Relaxed point defects in V5Si3 (I4/mcm)

Each is one defect in a periodic cell, named by the atoms that it adds and removes. Nearby atoms may have rearranged, and its site needn't be the most stable one. Unless it was free, the lattice is the bulk crystal's, which may come from another functional.

One interstitial Be atom (BeSi24V40), relaxed in r2SCAN with the lattice free:
65
Lattice="-0.0119 0.0119 -9.516 0.0377 9.3435 4.7463 9.3435 0.0377 -4.7463" pbc="T T T"
V 8.631 2.164 -11.88
V 4.585 0.105 -10.74
Si 9.314 0.074 -10.684
V 9.331 4.74 -10.671
V 7.171 0.639 -9.468
V 5.385 2.554 -9.502
Si 7.796 3.138 -9.483
V 6.735 5.387 -9.494
V 8.684 7.336 -9.494
Si 3.116 1.574 -9.432
Si 0.079 0.058 -8.32
Si 9.325 0.068 -8.285
Si 4.631 4.611 -8.319
V 9.33 4.741 -8.306
V 5.297 6.723 -7.341
V 7.348 8.774 -7.341
V 2.107 0.732 -7.088
Si 6.206 1.588 -7.139
V 8.632 2.16 -7.085
V 3.957 2.583 -7.088
Si 1.533 3.157 -7.114
V 6.767 4.019 -7.116
V 2.563 5.402 -7.133
Si 7.775 6.296 -7.109
V 4.664 0.025 -5.955
Si 4.653 4.719 -5.938
V 9.326 4.744 -5.924
Si 6.276 7.795 -5.545
Si 3.116 1.573 -4.754
V 5.349 2.63 -4.753
V 2.173 8.648 -4.756
V 7.294 0.765 -4.733
V 0.701 2.12 -4.743
Si 7.781 3.203 -4.729
V 2.57 3.989 -4.743
V 6.733 5.45 -4.729
Si 1.589 6.237 -4.737
V 4.088 6.862 -4.722
V 8.62 7.338 -4.729
V 4.65 0.04 -3.568
Be 6.519 7.552 -3.63
V 4.776 9.294 -3.613
Si 4.659 4.708 -3.539
V 9.334 4.736 -3.535
V 2.118 0.734 -2.385
Si 6.218 1.593 -2.372
V 3.956 2.572 -2.385
Si 1.533 3.157 -2.373
V 6.775 4.006 -2.355
V 0.708 7.266 -2.37
Si 3.139 7.827 -2.393
V 2.567 5.401 -2.339
Si 7.784 6.287 -2.342
V 5.284 6.703 -2.121
V 7.368 8.787 -2.121
Si 0.095 0.05 -1.155
Si 4.639 4.595 -1.155
V 0.705 2.159 0.015
V 2.53 3.985 0.015
Si 1.524 6.252 0.017
V 3.962 6.739 0.013
Si 6.232 7.839 0.018
V 2.097 8.684 -0.006
V 0.721 7.258 2.391
Si 3.134 7.815 2.374
